Relaxed crystal structures

ZrP2 (Pnma), no spin, relaxed in r2SCAN:
{"group": "Pnma", "cell": {"a": 6.516, "b": 3.526, "c": 8.794}, "sites": [["Zr", "4c", 0.2185, 0.25, 0.3378], ["P", "4c", 0.0971, 0.25, 0.6455], ["P", "4c", 0.108, 0.25, 0.0394]]}

ZrO2 (Pca21), relaxed in HSEsol:
{"group": "Pca2_1", "cell": {"a": 5.226, "b": 5.028, "c": 5.047}, "sites": [["Zr", "4a", 0.0311, 0.233, 0], ["O", "4a", 0.134, 0.4309, 0.3589], ["O", "4a", 0.2321, 0.9629, 0.7512]]}
